Relaxed structures from a DFT study of the fcc Rh(111) / 4 atomic planes of hcp Ru(0001) / fcc Rh(111) junction

They can include metastable forms and reference structures, such as a clean host or a free molecule. Learned potentials proposed many of the starting structures, and made any amorphous part.

The stack (Rh40Ru16), relaxed in r2SCAN under constraints:
56
Lattice="5.3861 0 0 -2.693 4.6645 0 0 0 42" pbc="T T F"
Rh 0 1.555 6.5
Rh 2.693 1.555 6.5
Rh -1.347 3.887 6.5
Rh 1.347 3.887 6.5
Rh 1.347 0.777 8.692
Rh 4.04 0.777 8.692
Rh 0 3.11 8.692
Rh 2.693 3.11 8.692
Rh 0.001 0.002 10.86
Rh 2.694 0.002 10.86
Rh -1.345 2.334 10.86
Rh 1.348 2.334 10.86
Rh 0 1.557 13.062
Rh 2.693 1.557 13.062
Rh -1.347 3.889 13.062
Rh 1.346 3.889 13.062
Rh 1.346 0.781 15.277
Rh 4.039 0.781 15.277
Rh 0 3.114 15.277
Rh 2.693 3.114 15.277
Ru 0 1.559 17.436
Ru 2.693 1.559 17.436
Ru -1.346 3.891 17.436
Ru 1.347 3.891 17.436
Ru 1.347 0.781 19.546
Ru 4.04 0.781 19.546
Ru 0.001 3.113 19.546
Ru 2.694 3.113 19.546
Ru 0.001 1.556 21.689
Ru 2.694 1.556 21.689
Ru -1.346 3.888 21.689
Ru 1.347 3.888 21.689
Ru 1.348 0.778 23.798
Ru 4.041 0.778 23.798
Ru 0.001 3.111 23.798
Ru 2.694 3.111 23.798
Rh 0.002 1.556 25.957
Rh 2.695 1.556 25.957
Rh -1.345 3.888 25.957
Rh 1.348 3.888 25.957
Rh 1.348 0.781 28.173
Rh 4.041 0.781 28.173
Rh 0.001 3.113 28.173
Rh 2.694 3.113 28.173
Rh 0 0.004 30.374
Rh 2.693 0.004 30.374
Rh -1.347 2.336 30.374
Rh 1.346 2.336 30.374
Rh 0.001 1.56 32.543
Rh 2.694 1.56 32.543
Rh -1.346 3.893 32.543
Rh 1.348 3.893 32.543
Rh 1.348 0.783 34.734
Rh 4.041 0.783 34.734
Rh 0.001 3.115 34.734
Rh 2.694 3.115 34.734

The stack (Rh40Ru16), relaxed in r2SCAN under constraints:
56
Lattice="5.3861 0 0 -2.693 4.6645 0 0 0 42" pbc="T T F"
Rh 0 1.555 6.5
Rh 2.693 1.555 6.5
Rh -1.347 3.887 6.5
Rh 1.347 3.887 6.5
Rh 1.347 0.777 8.692
Rh 4.04 0.777 8.692
Rh 0 3.11 8.692
Rh 2.693 3.11 8.692
Rh 0.001 0.002 10.86
Rh 2.694 0.002 10.86
Rh -1.345 2.334 10.86
Rh 1.348 2.334 10.86
Rh 0 1.557 13.061
Rh 2.693 1.557 13.061
Rh -1.347 3.889 13.061
Rh 1.346 3.889 13.061
Rh 1.346 0.782 15.277
Rh 4.04 0.782 15.277
Rh 0 3.114 15.277
Rh 2.693 3.114 15.277
Ru 0 1.56 17.437
Ru 2.693 1.56 17.437
Ru -1.346 3.892 17.437
Ru 1.347 3.892 17.437
Ru 1.347 0.782 19.545
Ru 4.041 0.782 19.545
Ru 0.001 3.114 19.545
Ru 2.694 3.114 19.545
Ru 0.001 1.557 21.685
Ru 2.694 1.557 21.685
Ru -1.345 3.889 21.685
Ru 1.348 3.889 21.685
Ru 1.349 0.778 23.799
Ru 4.042 0.778 23.799
Ru 0.003 3.11 23.799
Ru 2.696 3.11 23.799
Rh 0.003 1.554 25.959
Rh 2.696 1.554 25.959
Rh -1.343 3.886 25.959
Rh 1.35 3.886 25.959
Rh -1.342 2.329 28.188
Rh 1.351 2.329 28.188
Rh -2.689 4.661 28.188
Rh 0.004 4.661 28.188
Rh 1.353 0.773 30.388
Rh 4.046 0.773 30.388
Rh 0.007 3.105 30.388
Rh 2.7 3.105 30.388
Rh 0.004 1.548 32.554
Rh 2.697 1.548 32.554
Rh -1.343 3.88 32.554
Rh 1.35 3.88 32.554
Rh -1.343 2.325 34.746
Rh 1.35 2.325 34.746
Rh -2.689 4.658 34.746
Rh 0.004 4.658 34.746

The stack (Rh40Ru16), relaxed in r2SCAN under constraints:
56
Lattice="5.3861 0 0 -2.693 4.6645 0 0 0 42" pbc="T T F"
Rh 0 1.555 6.5
Rh 2.693 1.555 6.5
Rh -1.347 3.887 6.5
Rh 1.347 3.887 6.5
Rh 1.347 0.777 8.692
Rh 4.04 0.777 8.692
Rh 0 3.11 8.692
Rh 2.693 3.11 8.692
Rh 0.003 0.001 10.858
Rh 2.696 0.001 10.858
Rh -1.344 2.334 10.858
Rh 1.349 2.334 10.858
Rh 0 1.556 13.058
Rh 2.693 1.556 13.058
Rh -1.346 3.889 13.058
Rh 1.347 3.889 13.058
Rh 1.346 0.78 15.288
Rh 4.039 0.78 15.288
Rh -0.001 3.112 15.288
Rh 2.692 3.112 15.288
Ru -0.002 0.004 17.448
Ru 2.691 0.004 17.448
Ru -1.348 2.336 17.448
Ru 1.345 2.336 17.448
Ru 1.343 0.782 19.561
Ru 4.037 0.782 19.561
Ru -0.003 3.114 19.561
Ru 2.69 3.114 19.561
Ru -0.003 0.007 21.701
Ru 2.69 0.007 21.701
Ru -1.35 2.339 21.701
Ru 1.343 2.339 21.701
Ru 1.343 0.785 23.809
Ru 4.036 0.785 23.809
Ru -0.004 3.117 23.809
Ru 2.689 3.117 23.809
Rh -0.005 0.008 25.969
Rh 2.689 0.008 25.969
Rh -1.351 2.34 25.969
Rh 1.342 2.34 25.969
Rh 1.342 0.784 28.185
Rh 4.035 0.784 28.185
Rh -0.005 3.116 28.185
Rh 2.688 3.116 28.185
Rh -0.004 1.562 30.386
Rh 2.69 1.562 30.386
Rh -1.35 3.895 30.386
Rh 1.343 3.895 30.386
Rh 2.688 0.007 32.554
Rh 5.381 0.007 32.554
Rh 1.342 2.339 32.554
Rh 4.035 2.339 32.554
Rh 1.342 0.784 34.746
Rh 4.035 0.784 34.746
Rh -0.005 3.116 34.746
Rh 2.688 3.116 34.746

The stack (Rh40Ru16), relaxed in r2SCAN under constraints:
56
Lattice="5.3861 0 0 -2.693 4.6645 0 0 0 42" pbc="T T F"
Rh 0 1.555 6.5
Rh 2.693 1.555 6.5
Rh -1.347 3.887 6.5
Rh 1.347 3.887 6.5
Rh 1.347 0.777 8.692
Rh 4.04 0.777 8.692
Rh 0 3.11 8.692
Rh 2.693 3.11 8.692
Rh 0.002 0 10.858
Rh 2.695 0 10.858
Rh -1.345 2.333 10.858
Rh 1.348 2.333 10.858
Rh 0.002 1.557 13.058
Rh 2.695 1.557 13.058
Rh -1.345 3.889 13.058
Rh 1.348 3.889 13.058
Rh 0.003 0.005 15.283
Rh 2.696 0.005 15.283
Rh -1.344 2.337 15.283
Rh 1.349 2.337 15.283
Ru 0.002 1.56 17.429
Ru 2.695 1.56 17.429
Ru -1.345 3.892 17.429
Ru 1.349 3.892 17.429
Ru 0.002 0.006 19.54
Ru 2.695 0.006 19.54
Ru -1.344 2.338 19.54
Ru 1.349 2.338 19.54
Ru 0.002 1.563 21.686
Ru 2.695 1.563 21.686
Ru -1.344 3.895 21.686
Ru 1.349 3.895 21.686
Ru 0.001 0.009 23.794
Ru 2.694 0.009 23.794
Ru -1.345 2.341 23.794
Ru 1.348 2.341 23.794
Rh 0.001 1.564 25.952
Rh 2.694 1.564 25.952
Rh -1.345 3.896 25.952
Rh 1.348 3.896 25.952
Rh 0.001 0.007 28.168
Rh 2.694 0.007 28.168
Rh -1.346 2.339 28.168
Rh 1.347 2.339 28.168
Rh 1.349 0.785 30.369
Rh 4.042 0.785 30.369
Rh 0.002 3.117 30.369
Rh 2.696 3.117 30.369
Rh 0.001 1.561 32.537
Rh 2.694 1.561 32.537
Rh -1.345 3.893 32.537
Rh 1.348 3.893 32.537
Rh 0.001 0.006 34.729
Rh 2.694 0.006 34.729
Rh -1.345 2.338 34.729
Rh 1.348 2.338 34.729

The stack (Rh40Ru16), relaxed in r2SCAN under constraints:
56
Lattice="5.3861 0 0 -2.693 4.6645 0 0 0 42" pbc="T T F"
Rh 0 1.555 6.5
Rh 2.693 1.555 6.5
Rh -1.347 3.887 6.5
Rh 1.347 3.887 6.5
Rh 1.347 0.777 8.692
Rh 4.04 0.777 8.692
Rh 0 3.11 8.692
Rh 2.693 3.11 8.692
Rh 0.002 0.002 10.86
Rh 2.695 0.002 10.86
Rh -1.345 2.334 10.86
Rh 1.348 2.334 10.86
Rh 0 1.557 13.061
Rh 2.693 1.557 13.061
Rh -1.347 3.889 13.061
Rh 1.346 3.889 13.061
Rh 1.347 0.782 15.277
Rh 4.04 0.782 15.277
Rh 0 3.114 15.277
Rh 2.693 3.114 15.277
Ru 0 1.559 17.438
Ru 2.693 1.559 17.438
Ru -1.346 3.892 17.438
Ru 1.347 3.892 17.438
Ru 1.348 0.781 19.546
Ru 4.041 0.781 19.546
Ru 0.001 3.114 19.546
Ru 2.694 3.114 19.546
Ru 0.001 1.557 21.686
Ru 2.694 1.557 21.686
Ru -1.345 3.889 21.686
Ru 1.348 3.889 21.686
Ru 1.348 0.779 23.801
Ru 4.041 0.779 23.801
Ru 0.002 3.111 23.801
Ru 2.695 3.111 23.801
Rh 0.002 1.556 25.952
Rh 2.695 1.556 25.952
Rh -1.345 3.888 25.952
Rh 1.348 3.888 25.952
Rh 0.001 0.001 28.189
Rh 2.695 0.001 28.189
Rh -1.345 2.333 28.189
Rh 1.348 2.333 28.189
Rh 0.001 1.558 30.394
Rh 2.694 1.558 30.394
Rh -1.346 3.89 30.394
Rh 1.347 3.89 30.394
Rh 1.35 0.78 32.556
Rh 4.043 0.78 32.556
Rh 0.004 3.113 32.556
Rh 2.697 3.113 32.556
Rh 0.004 0.003 34.747
Rh 2.697 0.003 34.747
Rh -1.343 2.335 34.747
Rh 1.35 2.335 34.747

The stack (Rh40Ru16), relaxed in r2SCAN under constraints:
56
Lattice="5.3861 0 0 -2.693 4.6645 0 0 0 42" pbc="T T F"
Rh -0.002 1.556 6.5
Rh 2.691 1.556 6.5
Rh -1.349 3.888 6.5
Rh 1.344 3.888 6.5
Rh 1.344 0.778 8.692
Rh 4.037 0.778 8.692
Rh -0.002 3.111 8.692
Rh 2.691 3.111 8.692
Rh 0 0.002 10.858
Rh 2.693 0.002 10.858
Rh -1.347 2.334 10.858
Rh 1.346 2.334 10.858
Rh 0 1.559 13.059
Rh 2.693 1.559 13.059
Rh -1.347 3.891 13.059
Rh 1.346 3.891 13.059
Rh 0 0.005 15.282
Rh 2.693 0.005 15.282
Rh -1.346 2.338 15.282
Rh 1.347 2.338 15.282
Ru 0 1.561 17.427
Ru 2.693 1.561 17.427
Ru -1.347 3.893 17.427
Ru 1.346 3.893 17.427
Ru 0 0.007 19.537
Ru 2.693 0.007 19.537
Ru -1.347 2.339 19.537
Ru 1.346 2.339 19.537
Ru 0 1.564 21.686
Ru 2.693 1.564 21.686
Ru -1.347 3.896 21.686
Ru 1.346 3.896 21.686
Ru 0 0.009 23.796
Ru 2.693 0.009 23.796
Ru -1.347 2.342 23.796
Ru 1.346 2.342 23.796
Rh 0 1.565 25.941
Rh 2.693 1.565 25.941
Rh -1.347 3.897 25.941
Rh 1.346 3.897 25.941
Rh 0 0.012 28.165
Rh 2.693 0.012 28.165
Rh -1.347 2.344 28.165
Rh 1.347 2.344 28.165
Rh 0 1.569 30.365
Rh 2.693 1.569 30.365
Rh -1.347 3.901 30.365
Rh 1.347 3.901 30.365
Rh 1.348 0.793 32.532
Rh 4.041 0.793 32.532
Rh 0.001 3.125 32.532
Rh 2.694 3.125 32.532
Rh 0.001 0.015 34.724
Rh 2.694 0.015 34.724
Rh -1.345 2.348 34.724
Rh 1.348 2.348 34.724

One of the parted halves (Rh20Ru16), relaxed in r2SCAN with the first 8 atoms held:
36
Lattice="5.3861 0 0 -2.693 4.6645 0 0 0 42" pbc="T T F"
Rh 0 1.555 6.5
Rh 2.693 1.555 6.5
Rh -1.347 3.887 6.5
Rh 1.347 3.887 6.5
Rh 1.347 0.777 8.692
Rh 4.04 0.777 8.692
Rh 0 3.11 8.692
Rh 2.693 3.11 8.692
Rh 0.001 0.002 10.861
Rh 2.694 0.002 10.861
Rh -1.346 2.334 10.861
Rh 1.347 2.334 10.861
Rh -0.002 1.557 13.061
Rh 2.692 1.557 13.061
Rh -1.348 3.889 13.061
Rh 1.345 3.889 13.061
Rh 1.344 0.781 15.274
Rh 4.037 0.781 15.275
Rh -0.002 3.114 15.275
Rh 2.691 3.114 15.275
Ru -0.002 1.56 17.437
Ru 2.691 1.559 17.437
Ru -1.349 3.892 17.437
Ru 1.344 3.892 17.437
Ru 1.345 0.782 19.549
Ru 4.037 0.782 19.55
Ru -0.002 3.114 19.55
Ru 2.691 3.114 19.55
Ru -0.002 1.557 21.696
Ru 2.691 1.557 21.695
Ru -1.349 3.889 21.695
Ru 1.344 3.89 21.695
Ru 1.346 0.78 23.754
Ru 4.038 0.78 23.754
Ru -0.002 3.112 23.754
Ru 2.692 3.112 23.754

One of the parted halves (Rh20), relaxed in r2SCAN with the first 8 atoms held:
20
Lattice="5.3861 0 0 -2.693 4.6645 0 0 0 42" pbc="T T F"
Rh 0.004 1.548 32.554
Rh 2.697 1.548 32.554
Rh -1.343 3.88 32.554
Rh 1.35 3.88 32.554
Rh -1.343 2.325 34.746
Rh 1.35 2.325 34.746
Rh -2.689 4.658 34.746
Rh 0.004 4.658 34.746
Rh 0.003 1.545 26.034
Rh 2.696 1.544 26.036
Rh -1.344 3.876 26.035
Rh 1.349 3.876 26.035
Rh -1.34 2.326 28.183
Rh 1.352 2.326 28.183
Rh -2.687 4.659 28.183
Rh 0.006 4.658 28.184
Rh 1.351 0.771 30.371
Rh 4.045 0.772 30.371
Rh 0.005 3.104 30.372
Rh 2.698 3.104 30.372
